Relaxed crystal structures

YMnTe3 (P21/m), relaxed in r2SCAN+rVV10:
{"group": "P2_1/m", "cell": {"a": 4.432, "b": 4.376, "c": 14.262, "beta": 90.11}, "sites": [["Y", "2e", 0.2462, 0.25, 0.3316], ["Mn", "2e", 0.1204, 0.25, 0.9177], ["Te", "2e", 0.2517, 0.25, 0.7279], ["Te", "2e", 0.2792, 0.25, 0.1028], ["Te", "2e", 0.7496, 0.25, 0.5006]]}

YMnTe3 (Cmcm), relaxed in r2SCAN+rVV10:
{"group": "Cmcm", "cell": {"a": 4.123, "b": 13.167, "c": 10.079}, "sites": [["Y", "4c", 0, 0.7509, 0.25], ["Mn", "4a", 0, 0, 0], ["Te", "4c", 0, 0.0774, 0.25], ["Te", "8f", 0, 0.3549, 0.0476]]}

YMnTe3 (P4/nmm), relaxed in r2SCAN+rVV10:
{"group": "P4/nmm", "origin": 2, "cell": {"a": 4.357, "c": 15.08}, "sites": [["Y", "2c", 0.25, 0.25, 0.1579], ["Mn", "2b", 0.75, 0.25, 0.5], ["Te", "2a", 0.75, 0.25, 0], ["Te", "2c", 0.25, 0.25, 0.3929], ["Te", "2c", 0.25, 0.25, 0.7768]]}

YMnTe3 (Pnma), relaxed in r2SCAN+rVV10:
{"group": "Pnma", "cell": {"a": 8.734, "b": 4.198, "c": 14.501}, "sites": [["Y", "4c", 0.1023, 0.25, 0.1686], ["Mn", "4c", 0.3447, 0.25, 0.9517], ["Te", "4c", 0.1881, 0.25, 0.7866], ["Te", "4c", 0.3497, 0.25, 0.5065], ["Te", "4c", 0.4844, 0.25, 0.1206]]}

YMnTe3 (P4/nmm), relaxed in r2SCAN+rVV10:
{"group": "P4/nmm", "origin": 2, "cell": {"a": 4.407, "c": 118.887}, "sites": [["Y", "2c", 0.25, 0.25, 0.0575], ["Y", "2c", 0.25, 0.25, 0.1321], ["Y", "2c", 0.25, 0.25, 0.2067], ["Y", "2c", 0.25, 0.25, 0.2811], ["Y", "2c", 0.25, 0.25, 0.9829], ["Y", "2c", 0.25, 0.25, 0.9083], ["Y", "2c", 0.25, 0.25, 0.8337], ["Y", "2c", 0.25, 0.25, 0.7591], ["Mn", "4f", 0.75, 0.25, 0.3236], ["Mn", "4f", 0.75, 0.25, 0.3739], ["Mn", "4f", 0.75, 0.25, 0.4244], ["Mn", "4f", 0.75, 0.25, 0.4748], ["Te", "4f", 0.75, 0.25, 0.0373], ["Te", "4f", 0.75, 0.25, 0.1119], ["Te", "4f", 0.75, 0.25, 0.1865], ["Te", "4f", 0.75, 0.25, 0.2611], ["Te", "2c", 0.25, 0.25, 0.0096], ["Te", "2c", 0.25, 0.25, 0.0842], ["Te", "2c", 0.25, 0.25, 0.1587], ["Te", "2c", 0.25, 0.25, 0.2333], ["Te", "2c", 0.25, 0.25, 0.935], ["Te", "2c", 0.25, 0.25, 0.8604], ["Te", "2c", 0.25, 0.25, 0.7858], ["Te", "2c", 0.25, 0.25, 0.7109], ["Te", "2c", 0.25, 0.25, 0.3102], ["Te", "2c", 0.25, 0.25, 0.3604], ["Te", "2c", 0.25, 0.25, 0.4109], ["Te", "2c", 0.25, 0.25, 0.4613], ["Te", "2c", 0.25, 0.25, 0.6629], ["Te", "2c", 0.25, 0.25, 0.6125], ["Te", "2c", 0.25, 0.25, 0.5621], ["Te", "2c", 0.25, 0.25, 0.5117]]}

Y2MnTe4 (R-3m), relaxed in r2SCAN+rVV10:
{"group": "R-3m", "cell": {"a": 4.295, "c": 41.563}, "sites": [["Mn", "3a", 0, 0, 0], ["Y", "6c", 0, 0, 0.4213], ["Te", "6c", 0, 0, 0.1268], ["Te", "6c", 0, 0, 0.2948]]}

YMnTe3 (P-1), relaxed in r2SCAN+rVV10:
{"group": "P-1", "cell": {"a": 7.509, "b": 4.314, "c": 11.714, "alpha": 78.21, "beta": 70.59, "gamma": 93.24}, "sites": [["Y", "1a", 0, 0, 0], ["Y", "1e", 0.5, 0.5, 0], ["Mn", "2i", 0.4009, 0.0891, 0.3253], ["Te", "2i", 0.2378, 0.8902, 0.1698], ["Te", "2i", 0.7498, 0.386, 0.1637], ["Te", "2i", 0.3239, 0.497, 0.4846]]}

YMnTe3 (Pnma), relaxed in r2SCAN+rVV10:
{"group": "Pnma", "cell": {"a": 7.902, "b": 10.035, "c": 7.053}, "sites": [["Y", "4c", 0.1273, 0.25, 0.9506], ["Mn", "4b", 0, 0, 0.5], ["Te", "4c", 0.469, 0.25, 0.1513], ["Te", "8d", 0.33, 0.0618, 0.6719]]}

YMnTe3 (Cmcm), relaxed in HSE06+D3:
{"group": "Cmcm", "cell": {"a": 4.071, "b": 12.845, "c": 9.97}, "sites": [["Y", "4c", 0, 0.7542, 0.25], ["Mn", "4a", 0, 0, 0], ["Te", "4c", 0, 0.0784, 0.25], ["Te", "8f", 0, 0.3525, 0.047]]}

YMnTe3 (P2/m), relaxed in HSE06+D3:
{"group": "P2/m", "cell": {"a": 7.218, "b": 4.158, "c": 10.622, "beta": 106.23}, "sites": [["Y", "1a", 0, 0, 0], ["Y", "1e", 0.5, 0.5, 0], ["Mn", "2m", 0.176, 0, 0.3385], ["Te", "2m", 0.411, 0, 0.1756], ["Te", "2n", 0.0923, 0.5, 0.8139], ["Te", "2n", 0.3155, 0.5, 0.5129]]}

YMnTe3 (C2/m), relaxed in r2SCAN+rVV10:
{"group": "C2/m", "cell": {"a": 15.686, "b": 4.131, "c": 17.673, "beta": 99.57}, "sites": [["Y", "4i", 0.0038, 0, 0.2033], ["Y", "4i", 0.2104, 0, 0.1104], ["Mn", "4i", 0.1322, 0, 0.6472], ["Mn", "4i", 0.3398, 0, 0.5948], ["Te", "4i", 0.0431, 0, 0.3897], ["Te", "4i", 0.1638, 0, 0.9301], ["Te", "4i", 0.3009, 0, 0.4329], ["Te", "4i", 0.3387, 0, 0.7571], ["Te", "4i", 0.3712, 0, 0.2458], ["Te", "4i", 0.4503, 0, 0.9236]]}
